Relaxed structures from a DFT study of Ir(cyclo[CH2CHCHCHCHCH]) adsorbed on Ir(111)

They can include metastable forms and reference structures, such as a clean host or a free molecule. Learned potentials proposed many of the starting structures, and made any amorphous part.

A slab (C6H7Ir97), relaxed in rev-vdW-DF2 with the first 64 atoms held:
110
Lattice="10.9144 0 0 -5.4572 9.4522 0 0 0 30" pbc="T T F"
Ir 1.364 0.788 6
Ir 4.093 0.788 6
Ir 6.822 0.788 6
Ir 9.55 0.788 6
Ir 0 3.151 6
Ir 2.729 3.151 6
Ir 5.457 3.151 6
Ir 8.186 3.151 6
Ir -1.364 5.514 6
Ir 1.364 5.514 6
Ir 4.093 5.514 6
Ir 6.822 5.514 6
Ir -2.729 7.877 6
Ir 0 7.877 6
Ir 2.729 7.877 6
Ir 5.457 7.877 6
Ir 0 0 8.228
Ir 2.729 0 8.228
Ir 5.457 0 8.228
Ir 8.186 0 8.228
Ir -1.364 2.363 8.228
Ir 1.364 2.363 8.228
Ir 4.093 2.363 8.228
Ir 6.822 2.363 8.228
Ir -2.729 4.726 8.228
Ir 0 4.726 8.228
Ir 2.729 4.726 8.228
Ir 5.457 4.726 8.228
Ir -4.093 7.089 8.228
Ir -1.364 7.089 8.228
Ir 1.364 7.089 8.228
Ir 4.093 7.089 8.228
Ir 0 1.575 10.456
Ir 2.729 1.575 10.456
Ir 5.457 1.575 10.456
Ir 8.186 1.575 10.456
Ir -1.364 3.938 10.456
Ir 1.364 3.938 10.456
Ir 4.093 3.938 10.456
Ir 6.822 3.938 10.456
Ir -2.729 6.301 10.456
Ir 0 6.301 10.456
Ir 2.729 6.301 10.456
Ir 5.457 6.301 10.456
Ir -4.093 8.665 10.456
Ir -1.364 8.665 10.456
Ir 1.364 8.665 10.456
Ir 4.093 8.665 10.456
Ir 1.364 0.788 12.684
Ir 4.093 0.788 12.684
Ir 6.822 0.788 12.684
Ir 9.55 0.788 12.684
Ir 0 3.151 12.684
Ir 2.729 3.151 12.684
Ir 5.457 3.151 12.684
Ir 8.186 3.151 12.684
Ir -1.364 5.514 12.684
Ir 1.364 5.514 12.684
Ir 4.093 5.514 12.684
Ir 6.822 5.514 12.684
Ir -2.729 7.877 12.684
Ir 0 7.877 12.684
Ir 2.729 7.877 12.684
Ir 5.457 7.877 12.684
Ir 0.001 -0.001 14.894
Ir 8.202 0.022 14.942
Ir 1.357 2.352 14.904
Ir 4.088 2.359 14.891
Ir 6.838 2.354 14.901
Ir 9.545 2.357 14.935
Ir -2.715 4.71 14.906
Ir -0.011 4.714 14.916
Ir 2.725 4.728 14.89
Ir 5.474 4.72 14.911
Ir -1.361 7.078 14.892
Ir 1.367 7.087 14.893
Ir 4.1 7.107 14.922
Ir 6.822 7.082 14.891
Ir -2.736 9.443 14.907
Ir 0.009 9.45 14.897
Ir 0.043 1.637 17.073
Ir 2.759 1.571 17.087
Ir 5.434 1.558 17.067
Ir 1.392 3.945 17.072
Ir 4.091 3.932 17.078
Ir 6.783 3.944 17.067
Ir -2.719 6.3 17.076
Ir 0.008 6.3 17.082
Ir 2.733 6.295 17.077
Ir 5.461 6.281 17.081
Ir -4 8.592 17.144
Ir 1.353 8.636 17.078
Ir 4.072 8.613 17.132
Ir -1.339 8.651 17.084
Ir -1.32 3.94 17.197
Ir 8.154 1.556 17.262
Ir 0.063 0.241 19.024
C 8.121 2.802 19.21
H 7.145 3.316 19.297
C -1.594 3.644 19.324
C 8.129 1.387 19.462
H -1.859 4.667 19.625
H 7.165 0.926 19.694
H 0.52 3.402 19.824
C 9.283 0.798 20.187
C -0.468 3.103 20.218
C -0.498 1.616 20.524
H 3.569 9.394 20.824
H -0.56 3.628 21.191
H 0.058 1.341 21.433

A slab (C6H7Ir97), relaxed in rev-vdW-DF2 with the first 64 atoms held:
110
Lattice="10.9144 0 0 -5.4572 9.4522 0 0 0 30" pbc="T T F"
Ir 1.364 0.788 6
Ir 4.093 0.788 6
Ir 6.822 0.788 6
Ir 9.55 0.788 6
Ir 0 3.151 6
Ir 2.729 3.151 6
Ir 5.457 3.151 6
Ir 8.186 3.151 6
Ir -1.364 5.514 6
Ir 1.364 5.514 6
Ir 4.093 5.514 6
Ir 6.822 5.514 6
Ir -2.729 7.877 6
Ir 0 7.877 6
Ir 2.729 7.877 6
Ir 5.457 7.877 6
Ir 0 0 8.228
Ir 2.729 0 8.228
Ir 5.457 0 8.228
Ir 8.186 0 8.228
Ir -1.364 2.363 8.228
Ir 1.364 2.363 8.228
Ir 4.093 2.363 8.228
Ir 6.822 2.363 8.228
Ir -2.729 4.726 8.228
Ir 0 4.726 8.228
Ir 2.729 4.726 8.228
Ir 5.457 4.726 8.228
Ir -4.093 7.089 8.228
Ir -1.364 7.089 8.228
Ir 1.364 7.089 8.228
Ir 4.093 7.089 8.228
Ir 0 1.575 10.456
Ir 2.729 1.575 10.456
Ir 5.457 1.575 10.456
Ir 8.186 1.575 10.456
Ir -1.364 3.938 10.456
Ir 1.364 3.938 10.456
Ir 4.093 3.938 10.456
Ir 6.822 3.938 10.456
Ir -2.729 6.301 10.456
Ir 0 6.301 10.456
Ir 2.729 6.301 10.456
Ir 5.457 6.301 10.456
Ir -4.093 8.665 10.456
Ir -1.364 8.665 10.456
Ir 1.364 8.665 10.456
Ir 4.093 8.665 10.456
Ir 1.364 0.788 12.684
Ir 4.093 0.788 12.684
Ir 6.822 0.788 12.684
Ir 9.55 0.788 12.684
Ir 0 3.151 12.684
Ir 2.729 3.151 12.684
Ir 5.457 3.151 12.684
Ir 8.186 3.151 12.684
Ir -1.364 5.514 12.684
Ir 1.364 5.514 12.684
Ir 4.093 5.514 12.684
Ir 6.822 5.514 12.684
Ir -2.729 7.877 12.684
Ir 0 7.877 12.684
Ir 2.729 7.877 12.684
Ir 5.457 7.877 12.684
Ir 1.361 2.348 14.919
Ir 4.086 2.354 14.912
Ir 6.827 2.361 14.901
Ir 9.549 2.356 14.894
Ir -2.724 4.725 14.903
Ir 0.006 4.723 14.897
Ir 2.732 4.724 14.903
Ir 5.462 4.729 14.898
Ir -1.358 7.086 14.898
Ir 1.37 7.088 14.9
Ir 4.103 7.099 14.919
Ir 6.82 7.087 14.893
Ir -2.737 9.445 14.913
Ir 0.003 9.45 14.907
Ir 2.742 9.45 14.913
Ir -5.452 9.451 14.904
Ir 2.753 1.573 17.101
Ir 5.473 1.572 17.089
Ir 8.176 1.581 17.081
Ir -0.002 1.654 17.122
Ir -1.351 3.94 17.081
Ir 1.382 3.947 17.088
Ir 4.108 3.933 17.087
Ir 6.832 3.933 17.086
Ir -2.713 6.288 17.083
Ir 0.017 6.293 17.085
Ir 2.741 6.295 17.089
Ir 5.467 6.274 17.082
Ir -4.002 8.601 17.127
Ir 4.078 8.646 17.125
Ir -1.331 8.653 17.089
Ir 1.378 8.655 17.088
Ir 0.264 0.123 19.107
H 0.55 2.623 20.537
H -3.045 8.296 20.578
H 9.192 1.576 20.687
H 5.649 7.141 20.708
C 0.474 1.557 20.762
H 3.558 8.528 20.845
C -3.938 8.89 20.784
C 10.091 0.982 20.857
C 5.728 8.218 20.868
C 4.535 9.009 20.905
H 2.593 1.287 20.997
C 1.662 0.832 21.361
H 1.684 0.855 22.471

A slab (C6H7Ir97), relaxed in rev-vdW-DF2 with the first 64 atoms held:
110
Lattice="10.9144 0 0 -5.4572 9.4522 0 0 0 30" pbc="T T F"
Ir 1.364 0.788 6
Ir 4.093 0.788 6
Ir 6.822 0.788 6
Ir 9.55 0.788 6
Ir 0 3.151 6
Ir 2.729 3.151 6
Ir 5.457 3.151 6
Ir 8.186 3.151 6
Ir -1.364 5.514 6
Ir 1.364 5.514 6
Ir 4.093 5.514 6
Ir 6.822 5.514 6
Ir -2.729 7.877 6
Ir 0 7.877 6
Ir 2.729 7.877 6
Ir 5.457 7.877 6
Ir 0 0 8.228
Ir 2.729 0 8.228
Ir 5.457 0 8.228
Ir 8.186 0 8.228
Ir -1.364 2.363 8.228
Ir 1.364 2.363 8.228
Ir 4.093 2.363 8.228
Ir 6.822 2.363 8.228
Ir -2.729 4.726 8.228
Ir 0 4.726 8.228
Ir 2.729 4.726 8.228
Ir 5.457 4.726 8.228
Ir -4.093 7.089 8.228
Ir -1.364 7.089 8.228
Ir 1.364 7.089 8.228
Ir 4.093 7.089 8.228
Ir 0 1.575 10.456
Ir 2.729 1.575 10.456
Ir 5.457 1.575 10.456
Ir 8.186 1.575 10.456
Ir -1.364 3.938 10.456
Ir 1.364 3.938 10.456
Ir 4.093 3.938 10.456
Ir 6.822 3.938 10.456
Ir -2.729 6.301 10.456
Ir 0 6.301 10.456
Ir 2.729 6.301 10.456
Ir 5.457 6.301 10.456
Ir -4.093 8.665 10.456
Ir -1.364 8.665 10.456
Ir 1.364 8.665 10.456
Ir 4.093 8.665 10.456
Ir 1.364 0.788 12.684
Ir 4.093 0.788 12.684
Ir 6.822 0.788 12.684
Ir 9.55 0.788 12.684
Ir 0 3.151 12.684
Ir 2.729 3.151 12.684
Ir 5.457 3.151 12.684
Ir 8.186 3.151 12.684
Ir -1.364 5.514 12.684
Ir 1.364 5.514 12.684
Ir 4.093 5.514 12.684
Ir 6.822 5.514 12.684
Ir -2.729 7.877 12.684
Ir 0 7.877 12.684
Ir 2.729 7.877 12.684
Ir 5.457 7.877 12.684
Ir 2.731 -0.001 14.902
Ir 5.461 0.002 14.897
Ir -1.358 2.36 14.901
Ir 1.37 2.361 14.898
Ir 4.107 2.364 14.903
Ir 6.824 2.37 14.912
Ir 0.005 4.723 14.906
Ir 2.746 4.722 14.912
Ir 5.46 4.725 14.905
Ir 8.182 4.721 14.911
Ir -4.087 7.077 14.903
Ir -1.364 7.085 14.897
Ir 1.377 7.082 14.913
Ir 4.105 7.077 14.912
Ir -5.453 9.448 14.898
Ir 2.733 9.45 14.905
Ir 5.476 1.545 17.081
Ir 0.016 1.566 17.087
Ir 2.738 1.566 17.084
Ir 8.2 1.565 17.089
Ir -1.348 3.932 17.089
Ir 1.362 3.926 17.085
Ir 4.039 3.891 17.129
Ir 6.878 3.907 17.119
Ir -2.693 6.301 17.081
Ir 0.005 6.298 17.089
Ir 2.72 6.307 17.094
Ir 5.471 6.373 17.125
Ir -4.08 8.662 17.084
Ir -1.352 8.658 17.085
Ir 1.37 8.662 17.089
Ir 4.103 8.672 17.085
Ir 5.297 4.816 19.108
H 3.137 3.586 20.594
H 5.107 7.312 20.558
H 5.325 2.366 20.695
H -3.565 6.197 20.667
H 7.455 3.692 20.809
C 4.049 4.153 20.794
C 6.435 5.628 20.846
C 5.155 6.243 20.775
C 5.279 3.444 20.861
C 6.494 4.2 20.887
H 3.031 6.031 21.032
C 3.953 5.546 21.382
H 3.944 5.562 22.491

A slab (C6H7Ir97), relaxed in rev-vdW-DF2 with the first 64 atoms held:
110
Lattice="10.9144 0 0 -5.4572 9.4522 0 0 0 30" pbc="T T F"
Ir 1.364 0.788 6
Ir 4.093 0.788 6
Ir 6.822 0.788 6
Ir 9.55 0.788 6
Ir 0 3.151 6
Ir 2.729 3.151 6
Ir 5.457 3.151 6
Ir 8.186 3.151 6
Ir -1.364 5.514 6
Ir 1.364 5.514 6
Ir 4.093 5.514 6
Ir 6.822 5.514 6
Ir -2.729 7.877 6
Ir 0 7.877 6
Ir 2.729 7.877 6
Ir 5.457 7.877 6
Ir 0 0 8.228
Ir 2.729 0 8.228
Ir 5.457 0 8.228
Ir 8.186 0 8.228
Ir -1.364 2.363 8.228
Ir 1.364 2.363 8.228
Ir 4.093 2.363 8.228
Ir 6.822 2.363 8.228
Ir -2.729 4.726 8.228
Ir 0 4.726 8.228
Ir 2.729 4.726 8.228
Ir 5.457 4.726 8.228
Ir -4.093 7.089 8.228
Ir -1.364 7.089 8.228
Ir 1.364 7.089 8.228
Ir 4.093 7.089 8.228
Ir 0 1.575 10.456
Ir 2.729 1.575 10.456
Ir 5.457 1.575 10.456
Ir 8.186 1.575 10.456
Ir -1.364 3.938 10.456
Ir 1.364 3.938 10.456
Ir 4.093 3.938 10.456
Ir 6.822 3.938 10.456
Ir -2.729 6.301 10.456
Ir 0 6.301 10.456
Ir 2.729 6.301 10.456
Ir 5.457 6.301 10.456
Ir -4.093 8.665 10.456
Ir -1.364 8.665 10.456
Ir 1.364 8.665 10.456
Ir 4.093 8.665 10.456
Ir 1.364 0.788 12.684
Ir 4.093 0.788 12.684
Ir 6.822 0.788 12.684
Ir 9.55 0.788 12.684
Ir 0 3.151 12.684
Ir 2.729 3.151 12.684
Ir 5.457 3.151 12.684
Ir 8.186 3.151 12.684
Ir -1.364 5.514 12.684
Ir 1.364 5.514 12.684
Ir 4.093 5.514 12.684
Ir 6.822 5.514 12.684
Ir -2.729 7.877 12.684
Ir 0 7.877 12.684
Ir 2.729 7.877 12.684
Ir 5.457 7.877 12.684
Ir 2.725 0.013 14.928
Ir 1.375 2.349 14.917
Ir 4.078 2.346 14.917
Ir -1.353 2.353 14.916
Ir 6.823 2.351 14.906
Ir 0.005 4.72 14.897
Ir 2.733 4.721 14.898
Ir 5.456 4.724 14.905
Ir 8.185 4.719 14.895
Ir -4.088 7.094 14.909
Ir -1.359 7.088 14.899
Ir 1.372 7.086 14.899
Ir 4.099 7.097 14.91
Ir -5.454 9.449 14.888
Ir 2.74 9.444 14.905
Ir 0.001 9.451 14.904
Ir -0.022 1.622 17.082
Ir 5.469 1.567 17.086
Ir 8.173 1.575 17.088
Ir -1.362 3.946 17.08
Ir 1.378 3.943 17.073
Ir 4.099 3.931 17.082
Ir 6.829 3.924 17.084
Ir -2.712 6.275 17.076
Ir 0.018 6.287 17.083
Ir 2.736 6.293 17.084
Ir 5.471 6.26 17.09
Ir -4.049 8.615 17.074
Ir -1.335 8.639 17.077
Ir 1.377 8.65 17.086
Ir 2.75 1.562 17.248
Ir 4.084 8.63 17.166
Ir 5.459 9.406 19.123
C 2.564 1.386 19.428
H -1.83 8.91 19.359
H 0.836 2.746 19.578
H 3.268 2.178 19.738
C 1.181 1.746 19.858
C 2.93 0.019 20.016
H -3.649 7.548 20.259
C -3.77 8.634 20.283
C 0.446 1.121 20.918
H 3.475 0.151 20.973
C -4.775 9.181 21.147
H -0.37 1.65 21.414
H 5.539 8.598 21.846

A slab (C6H7Ir97), relaxed in rev-vdW-DF2 with the first 64 atoms held:
110
Lattice="10.9144 0 0 -5.4572 9.4522 0 0 0 30" pbc="T T F"
Ir 1.364 0.788 6
Ir 4.093 0.788 6
Ir 6.822 0.788 6
Ir 9.55 0.788 6
Ir 0 3.151 6
Ir 2.729 3.151 6
Ir 5.457 3.151 6
Ir 8.186 3.151 6
Ir -1.364 5.514 6
Ir 1.364 5.514 6
Ir 4.093 5.514 6
Ir 6.822 5.514 6
Ir -2.729 7.877 6
Ir 0 7.877 6
Ir 2.729 7.877 6
Ir 5.457 7.877 6
Ir 0 0 8.228
Ir 2.729 0 8.228
Ir 5.457 0 8.228
Ir 8.186 0 8.228
Ir -1.364 2.363 8.228
Ir 1.364 2.363 8.228
Ir 4.093 2.363 8.228
Ir 6.822 2.363 8.228
Ir -2.729 4.726 8.228
Ir 0 4.726 8.228
Ir 2.729 4.726 8.228
Ir 5.457 4.726 8.228
Ir -4.093 7.089 8.228
Ir -1.364 7.089 8.228
Ir 1.364 7.089 8.228
Ir 4.093 7.089 8.228
Ir 0 1.575 10.456
Ir 2.729 1.575 10.456
Ir 5.457 1.575 10.456
Ir 8.186 1.575 10.456
Ir -1.364 3.938 10.456
Ir 1.364 3.938 10.456
Ir 4.093 3.938 10.456
Ir 6.822 3.938 10.456
Ir -2.729 6.301 10.456
Ir 0 6.301 10.456
Ir 2.729 6.301 10.456
Ir 5.457 6.301 10.456
Ir -4.093 8.665 10.456
Ir -1.364 8.665 10.456
Ir 1.364 8.665 10.456
Ir 4.093 8.665 10.456
Ir 1.364 0.788 12.684
Ir 4.093 0.788 12.684
Ir 6.822 0.788 12.684
Ir 9.55 0.788 12.684
Ir 0 3.151 12.684
Ir 2.729 3.151 12.684
Ir 5.457 3.151 12.684
Ir 8.186 3.151 12.684
Ir -1.364 5.514 12.684
Ir 1.364 5.514 12.684
Ir 4.093 5.514 12.684
Ir 6.822 5.514 12.684
Ir -2.729 7.877 12.684
Ir 0 7.877 12.684
Ir 2.729 7.877 12.684
Ir 5.457 7.877 12.684
Ir -1.351 2.351 14.918
Ir 1.378 2.354 14.889
Ir 4.096 2.358 14.897
Ir 6.835 2.355 14.918
Ir -2.725 4.724 14.907
Ir 0.004 4.724 14.898
Ir 2.732 4.724 14.901
Ir 5.463 4.726 14.896
Ir -4.091 7.1 14.913
Ir -1.361 7.088 14.901
Ir 1.368 7.087 14.898
Ir 4.107 7.081 14.889
Ir -2.737 9.446 14.913
Ir 0.003 9.449 14.907
Ir 2.746 9.446 14.918
Ir -5.456 9.451 14.906
Ir 2.761 1.579 17.077
Ir 5.462 1.571 17.09
Ir 8.193 1.571 17.105
Ir 0.017 1.659 17.122
Ir 1.375 3.934 17.08
Ir 4.104 3.932 17.085
Ir 6.827 3.936 17.09
Ir -1.361 3.954 17.086
Ir -2.722 6.299 17.089
Ir 0.009 6.296 17.085
Ir 2.738 6.293 17.08
Ir 5.47 6.271 17.076
Ir 4.029 8.605 17.121
Ir -4.071 8.653 17.139
Ir -1.359 8.66 17.09
Ir 1.353 8.653 17.086
Ir 10.657 0.148 19.122
H 2.227 1.208 20.243
H 5.723 6.938 20.2
H -3.059 8.189 20.363
C 5.73 7.976 20.547
C 1.373 0.609 20.57
H 0.125 2.378 20.933
H 3.563 7.991 20.902
C 4.496 8.557 20.941
C 0.188 1.288 20.957
C -3.879 8.615 20.961
C 9.914 0.517 21.176
H 8.966 1.014 21.386
H -3.628 8.47 22.032
